Relaxed structures from a DFT study of an adlayer of N(CH3)2 on Al-terminated γ-TiAl(110)

They can include metastable forms and reference structures, such as a clean host or a free molecule. Learned potentials proposed many of the starting structures, and made any amorphous part.

A slab (Al48C2H6NTi36), relaxed in rev-vdW-DF2 with the first 48 atoms held:
93
Lattice="12.1905 0 0 -4.0635 11.2331 0 0 0 27.5" pbc="T T F"
Al 0 1.404 6
Al 4.064 1.404 6
Al 8.127 1.404 6
Al 0 4.212 6
Al 4.064 4.212 6
Al 8.127 4.212 6
Al 0 7.021 6
Al 4.064 7.021 6
Al 8.127 7.021 6
Al 0 9.829 6
Al 4.064 9.829 6
Al 8.127 9.829 6
Ti 2.032 0 7.404
Ti 6.095 0 7.404
Ti 10.159 0 7.404
Ti 2.032 2.808 7.404
Ti 6.095 2.808 7.404
Ti 10.159 2.808 7.404
Ti -2.032 5.617 7.404
Ti 2.032 5.617 7.404
Ti 6.095 5.617 7.404
Ti -2.032 8.425 7.404
Ti 2.032 8.425 7.404
Ti 6.095 8.425 7.404
Al 0 1.404 8.808
Al 4.064 1.404 8.808
Al 8.127 1.404 8.808
Al 0 4.212 8.808
Al 4.064 4.212 8.808
Al 8.127 4.212 8.808
Al 0 7.021 8.808
Al 4.064 7.021 8.808
Al 8.127 7.021 8.808
Al 0 9.829 8.808
Al 4.064 9.829 8.808
Al 8.127 9.829 8.808
Ti 2.032 0 10.212
Ti 6.095 0 10.212
Ti 10.159 0 10.212
Ti 2.032 2.808 10.212
Ti 6.095 2.808 10.212
Ti 10.159 2.808 10.212
Ti -2.032 5.617 10.212
Ti 2.032 5.617 10.212
Ti 6.095 5.617 10.212
Ti -2.032 8.425 10.212
Ti 2.032 8.425 10.212
Ti 6.095 8.425 10.212
Al -0.015 1.417 11.614
Al 8.143 1.418 11.614
Al 0.003 4.221 11.634
Al 4.06 4.196 11.647
Al 8.127 4.216 11.634
Al 0.003 7.036 11.647
Al 4.061 7.011 11.634
Al 8.127 7.015 11.634
Al 4.078 9.815 11.614
Al 8.111 9.814 11.614
Al 4.061 1.389 11.655
Al 0.002 9.843 11.654
Ti 6.202 0.001 12.971
Ti 10.159 -0.001 13.027
Ti 10.164 2.828 13.031
Ti -2.026 5.626 13.049
Ti 2.032 5.616 13.049
Ti 6.089 5.604 13.05
Ti 6.091 8.403 13.031
Ti -2.139 11.23 12.971
Ti 2.02 2.797 13.061
Ti 6.1 2.793 13.062
Ti -2.038 8.438 13.06
Ti 2.044 8.434 13.06
Al 8.102 9.818 14.35
Al -0.022 1.411 14.354
Al 8.152 1.413 14.35
Al -0.002 4.22 14.368
Al 4.056 4.198 14.383
Al 8.133 4.215 14.363
Al 0.007 7.033 14.382
Al 4.066 7.012 14.368
Al 8.12 7.015 14.363
Al 0.003 9.819 14.45
Al 4.086 9.821 14.353
Al 4.058 1.41 14.454
N -0.002 11.228 15.896
H 6.172 0.01 16.165
H -2.112 11.217 16.167
C -1.198 11.215 16.773
C 1.195 11.226 16.773
H 2.858 0.871 17.428
H 5.255 0.879 17.431
H -1.198 10.313 17.41
H 1.207 10.321 17.405

A slab (Al48C2H6NTi36), relaxed in rev-vdW-DF2 with the first 48 atoms held:
93
Lattice="12.1905 0 0 -4.0635 11.2331 0 0 0 27.5" pbc="T T F"
Al 0 1.404 6
Al 4.064 1.404 6
Al 8.127 1.404 6
Al 0 4.212 6
Al 4.064 4.212 6
Al 8.127 4.212 6
Al 0 7.021 6
Al 4.064 7.021 6
Al 8.127 7.021 6
Al 0 9.829 6
Al 4.064 9.829 6
Al 8.127 9.829 6
Ti 2.032 0 7.404
Ti 6.095 0 7.404
Ti 10.159 0 7.404
Ti 2.032 2.808 7.404
Ti 6.095 2.808 7.404
Ti 10.159 2.808 7.404
Ti -2.032 5.617 7.404
Ti 2.032 5.617 7.404
Ti 6.095 5.617 7.404
Ti -2.032 8.425 7.404
Ti 2.032 8.425 7.404
Ti 6.095 8.425 7.404
Al 0 1.404 8.808
Al 4.064 1.404 8.808
Al 8.127 1.404 8.808
Al 0 4.212 8.808
Al 4.064 4.212 8.808
Al 8.127 4.212 8.808
Al 0 7.021 8.808
Al 4.064 7.021 8.808
Al 8.127 7.021 8.808
Al 0 9.829 8.808
Al 4.064 9.829 8.808
Al 8.127 9.829 8.808
Ti 2.032 0 10.212
Ti 6.095 0 10.212
Ti 10.159 0 10.212
Ti 2.032 2.808 10.212
Ti 6.095 2.808 10.212
Ti 10.159 2.808 10.212
Ti -2.032 5.617 10.212
Ti 2.032 5.617 10.212
Ti 6.095 5.617 10.212
Ti -2.032 8.425 10.212
Ti 2.032 8.425 10.212
Ti 6.095 8.425 10.212
Al 0.001 1.415 11.622
Al 4.062 1.397 11.637
Al 8.13 1.395 11.639
Al 0.002 4.217 11.634
Al 4.064 4.213 11.632
Al 8.125 4.208 11.634
Al -0.003 7.03 11.638
Al 4.065 7.028 11.638
Al 8.126 7.01 11.622
Al -0.009 9.829 11.644
Al 4.072 9.829 11.644
Al 8.127 9.829 11.634
Ti 1.991 0.006 13.048
Ti 2.042 2.815 13.039
Ti 6.091 2.795 13.047
Ti 10.153 2.809 13.04
Ti -2.026 5.616 13.04
Ti 2.035 5.63 13.047
Ti 6.085 5.611 13.039
Ti 6.137 8.42 13.048
Ti -2.066 8.426 13.051
Ti 2.029 8.436 13.066
Ti 2.035 11.222 13.066
Ti 6.13 11.232 13.051
Al 0.009 1.448 14.344
Al 8.118 6.978 14.343
Al 4.052 1.395 14.363
Al 8.139 1.395 14.371
Al 0.002 4.222 14.36
Al 4.064 4.213 14.367
Al 8.125 4.203 14.36
Al -0.012 7.03 14.371
Al 4.075 7.03 14.363
Al -0.049 9.83 14.376
Al 4.112 9.828 14.377
Al 8.127 9.83 14.663
N 8.132 9.824 16.501
H 6.434 8.59 16.67
H -2.363 11.06 16.67
C 7.16 9.116 17.308
C -3.08 10.52 17.308
H -2.505 9.818 17.947
H 0.505 0.023 17.988
H 7.644 8.366 17.968
H 6.597 9.809 17.966

A slab (Al48C4H12N2Ti36), relaxed in rev-vdW-DF2 with the first 48 atoms held:
102
Lattice="12.1905 0 0 -4.0635 11.2331 0 0 0 27.5" pbc="T T F"
Al 0 1.404 6
Al 4.064 1.404 6
Al 8.127 1.404 6
Al 0 4.212 6
Al 4.064 4.212 6
Al 8.127 4.212 6
Al 0 7.021 6
Al 4.064 7.021 6
Al 8.127 7.021 6
Al 0 9.829 6
Al 4.064 9.829 6
Al 8.127 9.829 6
Ti 2.032 0 7.404
Ti 6.095 0 7.404
Ti 10.159 0 7.404
Ti 2.032 2.808 7.404
Ti 6.095 2.808 7.404
Ti 10.159 2.808 7.404
Ti -2.032 5.617 7.404
Ti 2.032 5.617 7.404
Ti 6.095 5.617 7.404
Ti -2.032 8.425 7.404
Ti 2.032 8.425 7.404
Ti 6.095 8.425 7.404
Al 0 1.404 8.808
Al 4.064 1.404 8.808
Al 8.127 1.404 8.808
Al 0 4.212 8.808
Al 4.064 4.212 8.808
Al 8.127 4.212 8.808
Al 0 7.021 8.808
Al 4.064 7.021 8.808
Al 8.127 7.021 8.808
Al 0 9.829 8.808
Al 4.064 9.829 8.808
Al 8.127 9.829 8.808
Ti 2.032 0 10.212
Ti 6.095 0 10.212
Ti 10.159 0 10.212
Ti 2.032 2.808 10.212
Ti 6.095 2.808 10.212
Ti 10.159 2.808 10.212
Ti -2.032 5.617 10.212
Ti 2.032 5.617 10.212
Ti 6.095 5.617 10.212
Ti -2.032 8.425 10.212
Ti 2.032 8.425 10.212
Ti 6.095 8.425 10.212
Al 0 1.404 11.628
Al 4.066 1.422 11.642
Al 8.124 1.387 11.642
Al -0.009 4.207 11.616
Al 8.134 4.202 11.617
Al -0.016 7.02 11.609
Al 8.143 7.022 11.609
Al -0.007 9.839 11.617
Al 8.136 9.835 11.616
Al 4.067 4.234 11.651
Al 4.064 7.021 11.656
Al 4.06 9.807 11.65
Ti 2.033 0.018 13.028
Ti 2.019 2.827 13.048
Ti 6.11 2.816 13.05
Ti 10.158 2.791 13.028
Ti 1.964 5.631 13.002
Ti 6.168 5.627 13.001
Ti 10.155 5.607 13.028
Ti -2.027 8.435 13.028
Ti 1.959 8.415 13
Ti 6.162 8.411 13.003
Ti 2.017 11.227 13.049
Ti 6.108 11.215 13.049
Al -0.021 4.205 14.346
Al 8.148 9.837 14.346
Al 0 1.404 14.355
Al 4.063 1.413 14.367
Al 8.127 1.396 14.367
Al 4.07 4.163 14.428
Al 8.146 4.2 14.351
Al -0.025 7.021 14.353
Al 8.152 7.022 14.352
Al -0.018 9.842 14.351
Al 4.056 9.878 14.428
Al 4.062 7.021 14.736
N 4.066 5.413 15.989
N 4.058 8.63 15.989
H 1.956 5.448 16.271
H 6.175 5.468 16.276
H 1.949 8.575 16.275
H 6.168 8.592 16.273
C 2.868 5.242 16.849
C 5.257 8.801 16.849
C 5.264 5.251 16.851
C 2.86 8.792 16.85
H 2.808 4.208 17.235
H 5.333 4.217 17.235
H 2.791 9.827 17.233
H 5.318 9.835 17.233
H 2.911 5.928 17.711
H 5.212 5.934 17.715
H 2.91 8.11 17.715
H 5.212 8.118 17.713

A slab (Al48C4H12N2Ti36), relaxed in rev-vdW-DF2 with the first 48 atoms held:
102
Lattice="12.1905 0 0 -4.0635 11.2331 0 0 0 27.5" pbc="T T F"
Al 0 1.404 6
Al 4.064 1.404 6
Al 8.127 1.404 6
Al 0 4.212 6
Al 4.064 4.212 6
Al 8.127 4.212 6
Al 0 7.021 6
Al 4.064 7.021 6
Al 8.127 7.021 6
Al 0 9.829 6
Al 4.064 9.829 6
Al 8.127 9.829 6
Ti 2.032 0 7.404
Ti 6.095 0 7.404
Ti 10.159 0 7.404
Ti 2.032 2.808 7.404
Ti 6.095 2.808 7.404
Ti 10.159 2.808 7.404
Ti -2.032 5.617 7.404
Ti 2.032 5.617 7.404
Ti 6.095 5.617 7.404
Ti -2.032 8.425 7.404
Ti 2.032 8.425 7.404
Ti 6.095 8.425 7.404
Al 0 1.404 8.808
Al 4.064 1.404 8.808
Al 8.127 1.404 8.808
Al 0 4.212 8.808
Al 4.064 4.212 8.808
Al 8.127 4.212 8.808
Al 0 7.021 8.808
Al 4.064 7.021 8.808
Al 8.127 7.021 8.808
Al 0 9.829 8.808
Al 4.064 9.829 8.808
Al 8.127 9.829 8.808
Ti 2.032 0 10.212
Ti 6.095 0 10.212
Ti 10.159 0 10.212
Ti 2.032 2.808 10.212
Ti 6.095 2.808 10.212
Ti 10.159 2.808 10.212
Ti -2.032 5.617 10.212
Ti 2.032 5.617 10.212
Ti 6.095 5.617 10.212
Ti -2.032 8.425 10.212
Ti 2.032 8.425 10.212
Ti 6.095 8.425 10.212
Al 4.076 1.409 11.614
Al 8.114 1.412 11.614
Al 4.077 4.204 11.614
Al 8.114 4.207 11.614
Al -0.005 7.001 11.649
Al 4.078 7.029 11.615
Al 8.117 7.046 11.626
Al 0.011 9.803 11.626
Al 4.049 9.82 11.615
Al 8.132 9.848 11.649
Al 0 1.406 11.665
Al 0 4.209 11.664
Ti 2.124 0.001 12.973
Ti 10.067 0.006 12.975
Ti 6.095 2.808 13.02
Ti 2.122 5.609 12.974
Ti 6.097 5.625 13.033
Ti 10.068 5.614 12.973
Ti 2.029 8.393 13.046
Ti 6.098 8.455 13.046
Ti 2.03 11.224 13.032
Ti 2.042 2.803 13.069
Ti 10.149 2.811 13.069
Ti -2.031 8.424 13.066
Al 8.106 1.407 14.35
Al 4.084 4.209 14.349
Al 4.078 7.027 14.348
Al 4.048 9.821 14.348
Al 4.083 1.405 14.351
Al 8.109 4.211 14.351
Al 8.119 7.039 14.367
Al 0.009 9.81 14.367
Al 0.003 1.416 14.473
Al -0.003 4.198 14.472
Al -0.003 7.017 14.453
Al 8.13 9.83 14.451
N -0.003 5.619 15.916
N -4.06 11.225 15.916
H 2.107 5.62 16.184
H 10.078 5.619 16.187
H -1.95 11.226 16.187
H 6.02 11.225 16.184
C -1.198 5.624 16.793
C 1.194 5.624 16.792
C -2.864 11.215 16.793
C 6.934 11.216 16.792
H 10.994 0.872 17.448
H -1.202 4.731 17.444
H 1.198 4.731 17.443
H -1.202 6.523 17.435
H 1.199 6.524 17.433
H -2.859 10.31 17.426
H 6.929 10.313 17.428
H 1.201 0.869 17.452

A slab (Al48C4H12N2Ti36), relaxed in rev-vdW-DF2 with the first 48 atoms held:
102
Lattice="12.1905 0 0 -4.0635 11.2331 0 0 0 27.5" pbc="T T F"
Al 0 1.404 6
Al 4.064 1.404 6
Al 8.127 1.404 6
Al 0 4.212 6
Al 4.064 4.212 6
Al 8.127 4.212 6
Al 0 7.021 6
Al 4.064 7.021 6
Al 8.127 7.021 6
Al 0 9.829 6
Al 4.064 9.829 6
Al 8.127 9.829 6
Ti 2.032 0 7.404
Ti 6.095 0 7.404
Ti 10.159 0 7.404
Ti 2.032 2.808 7.404
Ti 6.095 2.808 7.404
Ti 10.159 2.808 7.404
Ti -2.032 5.617 7.404
Ti 2.032 5.617 7.404
Ti 6.095 5.617 7.404
Ti -2.032 8.425 7.404
Ti 2.032 8.425 7.404
Ti 6.095 8.425 7.404
Al 0 1.404 8.808
Al 4.064 1.404 8.808
Al 8.127 1.404 8.808
Al 0 4.212 8.808
Al 4.064 4.212 8.808
Al 8.127 4.212 8.808
Al 0 7.021 8.808
Al 4.064 7.021 8.808
Al 8.127 7.021 8.808
Al 0 9.829 8.808
Al 4.064 9.829 8.808
Al 8.127 9.829 8.808
Ti 2.032 0 10.212
Ti 6.095 0 10.212
Ti 10.159 0 10.212
Ti 2.032 2.808 10.212
Ti 6.095 2.808 10.212
Ti 10.159 2.808 10.212
Ti -2.032 5.617 10.212
Ti 2.032 5.617 10.212
Ti 6.095 5.617 10.212
Ti -2.032 8.425 10.212
Ti 2.032 8.425 10.212
Ti 6.095 8.425 10.212
Al 4.061 1.397 11.632
Al 8.129 1.411 11.632
Al 4.08 4.197 11.612
Al 8.115 4.218 11.626
Al 0.014 6.995 11.632
Al 4.064 7.021 11.593
Al 8.113 7.047 11.632
Al 0.012 9.824 11.626
Al 4.047 9.846 11.612
Al 0 1.405 11.658
Al -0.001 4.219 11.651
Al 8.129 9.823 11.651
Ti 6.097 0.01 13.031
Ti 6.093 2.799 13.031
Ti 2.129 5.602 12.957
Ti 6.094 5.636 13.047
Ti 10.057 5.636 12.996
Ti -1.931 8.406 12.996
Ti 2.033 8.407 13.048
Ti 5.999 8.441 12.957
Ti 10.147 0.006 13.055
Ti 2.044 2.803 13.055
Ti 10.153 2.829 13.061
Ti -2.026 11.213 13.062
Al 4.08 4.202 14.345
Al 4.064 7.021 14.336
Al 4.048 9.841 14.345
Al 0 1.405 14.393
Al 4.074 1.399 14.36
Al 8.117 1.41 14.36
Al 0.024 4.191 14.44
Al 8.11 4.221 14.368
Al 0.017 9.822 14.369
Al 8.104 9.852 14.44
Al 0.018 7.001 14.463
Al 8.109 7.042 14.463
N 0.055 5.573 15.912
N 8.072 8.469 15.912
H 2.168 5.606 16.148
H 5.959 8.441 16.147
H 10.142 5.575 16.225
H -2.015 8.466 16.226
C -1.122 5.494 16.809
C 1.264 5.555 16.768
C -2.942 8.545 16.81
C 6.862 8.487 16.768
H -1.132 4.531 17.351
H 1.301 4.628 17.368
H 6.829 9.412 17.371
H -2.932 9.507 17.355
H 1.259 6.418 17.458
H 6.865 7.622 17.454
H -1.089 6.308 17.554
H 9.215 7.729 17.552

A slab (Al48C4H12N2Ti36), relaxed in rev-vdW-DF2 with the first 48 atoms held:
102
Lattice="12.1905 0 0 -4.0635 11.2331 0 0 0 27.5" pbc="T T F"
Al 0 1.404 6
Al 4.064 1.404 6
Al 8.127 1.404 6
Al 0 4.212 6
Al 4.064 4.212 6
Al 8.127 4.212 6
Al 0 7.021 6
Al 4.064 7.021 6
Al 8.127 7.021 6
Al 0 9.829 6
Al 4.064 9.829 6
Al 8.127 9.829 6
Ti 2.032 0 7.404
Ti 6.095 0 7.404
Ti 10.159 0 7.404
Ti 2.032 2.808 7.404
Ti 6.095 2.808 7.404
Ti 10.159 2.808 7.404
Ti -2.032 5.617 7.404
Ti 2.032 5.617 7.404
Ti 6.095 5.617 7.404
Ti -2.032 8.425 7.404
Ti 2.032 8.425 7.404
Ti 6.095 8.425 7.404
Al 0 1.404 8.808
Al 4.064 1.404 8.808
Al 8.127 1.404 8.808
Al 0 4.212 8.808
Al 4.064 4.212 8.808
Al 8.127 4.212 8.808
Al 0 7.021 8.808
Al 4.064 7.021 8.808
Al 8.127 7.021 8.808
Al 0 9.829 8.808
Al 4.064 9.829 8.808
Al 8.127 9.829 8.808
Ti 2.032 0 10.212
Ti 6.095 0 10.212
Ti 10.159 0 10.212
Ti 2.032 2.808 10.212
Ti 6.095 2.808 10.212
Ti 10.159 2.808 10.212
Ti -2.032 5.617 10.212
Ti 2.032 5.617 10.212
Ti 6.095 5.617 10.212
Ti -2.032 8.425 10.212
Ti 2.032 8.425 10.212
Ti 6.095 8.425 10.212
Al 4.083 1.435 11.625
Al 8.109 1.409 11.614
Al -0.02 4.183 11.625
Al 8.145 4.208 11.614
Al -0.018 7.026 11.614
Al 8.147 7.051 11.625
Al 0.018 9.824 11.614
Al 4.044 9.8 11.625
Al -0.001 1.385 11.652
Al 4.065 4.232 11.652
Al 4.062 7.002 11.652
Al 8.129 9.848 11.652
Ti 2.143 0.012 12.972
Ti 6.094 0 13.029
Ti 6.109 2.841 13.046
Ti 10.145 2.776 13.046
Ti -2.031 5.617 13.029
Ti 1.921 5.605 12.972
Ti 6.205 5.629 12.972
Ti 2.018 8.393 13.046
Ti -2.018 8.457 13.046
Ti 5.986 11.221 12.972
Ti 2.032 2.809 13.069
Ti 6.095 8.425 13.069
Al -0.008 1.407 14.445
Al 4.091 1.426 14.364
Al 8.108 1.404 14.353
Al -0.028 4.191 14.364
Al 4.072 4.211 14.445
Al 8.146 4.213 14.353
Al -0.019 7.021 14.353
Al 4.054 7.024 14.445
Al 8.154 7.043 14.364
Al 0.019 9.829 14.353
Al 4.036 9.807 14.364
Al 8.136 9.827 14.445
N 0.001 0 15.899
N 4.063 5.617 15.899
H 2.111 0.024 16.167
H 1.952 5.591 16.167
H 6.173 5.646 16.169
H 6.018 11.207 16.169
C 1.197 0.011 16.774
C 2.866 5.604 16.774
C 5.258 5.63 16.776
C 6.932 11.221 16.775
H 1.19 0.906 17.422
H 10.981 0.886 17.419
H 2.874 4.709 17.421
H 5.274 4.732 17.418
H 2.851 6.501 17.418
H 5.248 6.524 17.424
H -2.852 10.346 17.418
H 6.941 10.327 17.424

A slab (Al48C6H18N3Ti36), relaxed in rev-vdW-DF2 with the first 48 atoms held:
111
Lattice="12.1905 0 0 -4.0635 11.2331 0 0 0 27.5" pbc="T T F"
Al 0 1.404 6
Al 4.064 1.404 6
Al 8.127 1.404 6
Al 0 4.212 6
Al 4.064 4.212 6
Al 8.127 4.212 6
Al 0 7.021 6
Al 4.064 7.021 6
Al 8.127 7.021 6
Al 0 9.829 6
Al 4.064 9.829 6
Al 8.127 9.829 6
Ti 2.032 0 7.404
Ti 6.095 0 7.404
Ti 10.159 0 7.404
Ti 2.032 2.808 7.404
Ti 6.095 2.808 7.404
Ti 10.159 2.808 7.404
Ti -2.032 5.617 7.404
Ti 2.032 5.617 7.404
Ti 6.095 5.617 7.404
Ti -2.032 8.425 7.404
Ti 2.032 8.425 7.404
Ti 6.095 8.425 7.404
Al 0 1.404 8.808
Al 4.064 1.404 8.808
Al 8.127 1.404 8.808
Al 0 4.212 8.808
Al 4.064 4.212 8.808
Al 8.127 4.212 8.808
Al 0 7.021 8.808
Al 4.064 7.021 8.808
Al 8.127 7.021 8.808
Al 0 9.829 8.808
Al 4.064 9.829 8.808
Al 8.127 9.829 8.808
Ti 2.032 0 10.212
Ti 6.095 0 10.212
Ti 10.159 0 10.212
Ti 2.032 2.808 10.212
Ti 6.095 2.808 10.212
Ti 10.159 2.808 10.212
Ti -2.032 5.617 10.212
Ti 2.032 5.617 10.212
Ti 6.095 5.617 10.212
Ti -2.032 8.425 10.212
Ti 2.032 8.425 10.212
Ti 6.095 8.425 10.212
Al 0.016 1.414 11.636
Al 4.045 1.408 11.611
Al 8.128 1.395 11.648
Al -0.001 4.22 11.648
Al 4.082 4.207 11.611
Al 8.111 4.201 11.636
Al 0.016 6.992 11.631
Al 4.068 7.039 11.607
Al 8.11 7.038 11.632
Al -0.004 9.81 11.607
Al 8.144 9.811 11.632
Al 4.048 9.857 11.631
Ti 5.999 0.003 12.958
Ti 2.051 2.822 13.036
Ti 6.076 2.792 13.037
Ti 2.128 5.612 12.957
Ti 6.094 5.641 13.049
Ti 10.063 5.617 12.988
Ti -1.942 8.387 12.981
Ti 6.006 8.46 12.982
Ti -2.031 11.207 13.049
Ti 6.191 11.231 12.988
Ti 10.159 2.807 13.071
Ti 2.032 8.424 13.067
Al 4.052 1.404 14.342
Al 4.075 4.211 14.342
Al 0.021 1.408 14.378
Al 8.095 1.422 14.428
Al 0.033 4.192 14.426
Al 8.106 4.206 14.378
Al 4.068 7.038 14.354
Al -0.005 9.81 14.354
Al 0.009 6.99 14.46
Al 8.134 7.024 14.452
Al 8.121 9.823 14.453
Al 4.053 9.857 14.459
N 8.071 0.054 15.915
N 0.056 5.558 15.914
N 8.128 8.423 15.929
H 2.169 5.628 16.144
H 1.896 11.229 16.146
H 10.173 0.081 16.232
H 10.146 5.526 16.232
H -1.954 8.428 16.21
H 6.021 8.417 16.21
C 6.86 0.063 16.768
C 9.244 0.161 16.812
C -1.115 5.445 16.812
C 1.268 5.547 16.766
C 6.94 8.354 16.809
C -2.873 8.487 16.809
H 9.242 1.133 17.337
H -1.112 4.468 17.331
H 1.325 4.61 17.349
H 6.81 0.994 17.361
H 6.928 7.4 17.368
H -2.862 9.437 17.375
H 1.248 6.398 17.471
H 9.302 7.656 17.534
H 6.956 9.181 17.539
H 2.812 10.438 17.464
H -1.09 6.24 17.576
H 5.155 10.594 17.572

A slab (Al48C6H18N3Ti36), relaxed in rev-vdW-DF2 with the first 48 atoms held:
111
Lattice="12.1905 0 0 -4.0635 11.2331 0 0 0 27.5" pbc="T T F"
Al 0 1.404 6
Al 4.064 1.404 6
Al 8.127 1.404 6
Al 0 4.212 6
Al 4.064 4.212 6
Al 8.127 4.212 6
Al 0 7.021 6
Al 4.064 7.021 6
Al 8.127 7.021 6
Al 0 9.829 6
Al 4.064 9.829 6
Al 8.127 9.829 6
Ti 2.032 0 7.404
Ti 6.095 0 7.404
Ti 10.159 0 7.404
Ti 2.032 2.808 7.404
Ti 6.095 2.808 7.404
Ti 10.159 2.808 7.404
Ti -2.032 5.617 7.404
Ti 2.032 5.617 7.404
Ti 6.095 5.617 7.404
Ti -2.032 8.425 7.404
Ti 2.032 8.425 7.404
Ti 6.095 8.425 7.404
Al 0 1.404 8.808
Al 4.064 1.404 8.808
Al 8.127 1.404 8.808
Al 0 4.212 8.808
Al 4.064 4.212 8.808
Al 8.127 4.212 8.808
Al 0 7.021 8.808
Al 4.064 7.021 8.808
Al 8.127 7.021 8.808
Al 0 9.829 8.808
Al 4.064 9.829 8.808
Al 8.127 9.829 8.808
Ti 2.032 0 10.212
Ti 6.095 0 10.212
Ti 10.159 0 10.212
Ti 2.032 2.808 10.212
Ti 6.095 2.808 10.212
Ti 10.159 2.808 10.212
Ti -2.032 5.617 10.212
Ti 2.032 5.617 10.212
Ti 6.095 5.617 10.212
Ti -2.032 8.425 10.212
Ti 2.032 8.425 10.212
Ti 6.095 8.425 10.212
Al 0.001 1.415 11.648
Al 4.074 1.376 11.622
Al 8.118 1.415 11.626
Al 0.015 4.207 11.645
Al 4.058 4.205 11.593
Al 8.116 4.234 11.632
Al 0.015 7.026 11.645
Al 4.061 7.025 11.593
Al 8.112 7.004 11.632
Al -0.005 9.81 11.647
Al 4.082 9.846 11.613
Al 8.115 9.836 11.639
Ti 6.003 5.615 12.947
Ti 10.159 0.038 13.046
Ti 2.112 2.791 12.958
Ti 6.088 2.818 13.043
Ti 10.077 2.841 12.998
Ti -1.933 5.622 13.013
Ti -2.123 8.393 13.001
Ti 2.12 8.434 12.959
Ti 6.088 8.424 13.046
Ti 2.038 11.215 13.034
Ti 2.032 5.613 13.064
Ti -2.027 11.212 13.061
Al 4.057 4.204 14.33
Al 4.061 7.025 14.33
Al 4.074 9.844 14.341
Al 0.024 1.395 14.438
Al 4.07 1.381 14.354
Al 8.117 1.417 14.362
Al 0.023 9.831 14.435
Al 8.113 9.833 14.382
Al 0.016 4.2 14.487
Al 8.096 4.223 14.452
Al 0.012 7.031 14.486
Al 8.092 7.014 14.457
N 0.066 2.757 15.932
N 8 5.617 15.931
N 0.067 8.472 15.932
H 5.882 5.608 16.107
H 10.155 2.743 16.247
H 2.179 2.795 16.161
H 2.18 8.434 16.155
H -2.034 8.49 16.25
H 10.091 5.62 16.309
C 1.277 2.739 16.783
C 11.083 2.671 16.831
C 6.769 5.612 16.753
C 1.28 8.493 16.78
C -1.105 8.56 16.832
C 9.144 5.618 16.869
H 11.08 1.71 17.375
H 1.319 1.809 17.38
H 6.738 4.714 17.397
H 6.731 6.508 17.398
H 1.324 9.424 17.373
H -1.105 9.522 17.376
H 1.272 3.599 17.478
H 9.11 4.726 17.517
H 9.107 6.51 17.518
H 1.276 7.634 17.476
H -1.081 3.487 17.574
H -1.079 7.745 17.575

A slab (Al48C6H18N3Ti36), relaxed in rev-vdW-DF2 with the first 48 atoms held:
111
Lattice="12.1905 0 0 -4.0635 11.2331 0 0 0 27.5" pbc="T T F"
Al 0 1.404 6
Al 4.064 1.404 6
Al 8.127 1.404 6
Al 0 4.212 6
Al 4.064 4.212 6
Al 8.127 4.212 6
Al 0 7.021 6
Al 4.064 7.021 6
Al 8.127 7.021 6
Al 0 9.829 6
Al 4.064 9.829 6
Al 8.127 9.829 6
Ti 2.032 0 7.404
Ti 6.095 0 7.404
Ti 10.159 0 7.404
Ti 2.032 2.808 7.404
Ti 6.095 2.808 7.404
Ti 10.159 2.808 7.404
Ti -2.032 5.617 7.404
Ti 2.032 5.617 7.404
Ti 6.095 5.617 7.404
Ti -2.032 8.425 7.404
Ti 2.032 8.425 7.404
Ti 6.095 8.425 7.404
Al 0 1.404 8.808
Al 4.064 1.404 8.808
Al 8.127 1.404 8.808
Al 0 4.212 8.808
Al 4.064 4.212 8.808
Al 8.127 4.212 8.808
Al 0 7.021 8.808
Al 4.064 7.021 8.808
Al 8.127 7.021 8.808
Al 0 9.829 8.808
Al 4.064 9.829 8.808
Al 8.127 9.829 8.808
Ti 2.032 0 10.212
Ti 6.095 0 10.212
Ti 10.159 0 10.212
Ti 2.032 2.808 10.212
Ti 6.095 2.808 10.212
Ti 10.159 2.808 10.212
Ti -2.032 5.617 10.212
Ti 2.032 5.617 10.212
Ti 6.095 5.617 10.212
Ti -2.032 8.425 10.212
Ti 2.032 8.425 10.212
Ti 6.095 8.425 10.212
Al -0.003 1.388 11.644
Al 4.085 1.432 11.615
Al 8.112 1.397 11.624
Al -0.013 4.192 11.626
Al 4.069 4.24 11.641
Al 8.136 4.213 11.619
Al -0.022 7.013 11.609
Al 8.144 7.039 11.625
Al 0.008 9.822 11.596
Al 4.045 9.797 11.631
Al 8.136 9.847 11.639
Al 4.068 7.022 11.654
Ti 2.135 0.011 12.947
Ti 2.039 2.814 13.037
Ti 6.109 2.84 13.026
Ti 10.148 2.776 13.044
Ti 1.966 5.623 12.995
Ti 6.161 5.648 13.006
Ti 10.155 5.604 13.033
Ti 1.966 8.393 12.983
Ti 6.16 8.437 13.031
Ti 2.023 11.22 13.03
Ti 5.997 11.203 12.995
Ti -2.03 8.449 13.055
Al 4.086 1.42 14.339
Al 8.138 4.207 14.345
Al -0.02 7.011 14.347
Al 0.006 9.832 14.33
Al 0.038 1.422 14.411
Al 8.1 1.4 14.357
Al -0.015 4.191 14.351
Al 4.068 4.166 14.41
Al 8.149 7.038 14.378
Al 4.032 9.852 14.449
Al 8.138 9.862 14.472
Al 4.032 6.987 14.734
N 0.093 0.077 15.912
N 4.073 5.376 16
N 3.939 8.578 16.001
H -1.858 11.211 16.12
H 1.821 8.511 16.205
H 10.19 0.169 16.253
H 1.966 5.397 16.3
H 6.182 5.445 16.278
H 6.034 8.611 16.371
C 1.314 0.088 16.749
C 11.127 0.232 16.822
C 5.28 5.171 16.84
C 2.708 8.714 16.818
C 2.884 5.178 16.863
C 5.088 8.678 16.929
H 5.37 4.112 17.145
H 2.829 4.133 17.221
H 2.624 9.738 17.226
H 1.394 1.039 17.308
H 11.162 1.215 17.327
H 5.057 9.637 17.472
H -2.776 10.489 17.476
H 7.078 10.681 17.597
H 2.933 5.838 17.746
H 5.055 7.87 17.678
H 2.727 8.007 17.665
H 5.224 5.785 17.755
